Relaxed crystal structures

YCoGeH2 (P63/mmc), relaxed in r2SCAN:
{"group": "P6_3/mmc", "cell": {"a": 4.038, "c": 8.208}, "sites": [["Y", "2a", 0, 0, 0], ["Co", "2c", "1/3", "2/3", 0.25], ["Ge", "2d", "1/3", "2/3", 0.75], ["H", "4f", "1/3", "2/3", 0.0591]]}

MnCoGe (P63/mmc), relaxed in r2SCAN:
{"group": "P6_3/mmc", "cell": {"a": 4.066, "c": 5.34}, "sites": [["Mn", "2a", 0, 0, 0], ["Co", "2c", "1/3", "2/3", 0.25], ["Ge", "2d", "1/3", "2/3", 0.75]]}

Co6NiPd (P63/mmc), relaxed in r2SCAN:
{"group": "P6_3/mmc", "cell": {"a": 5.058, "c": 8.176}, "sites": [["Ni", "2c", "1/3", "2/3", 0.25], ["Co", "6h", 0.8255, 0.651, 0.25], ["Pd", "2a", 0, 0, 0], ["Co", "6g", 0.5, 0, 0]]}
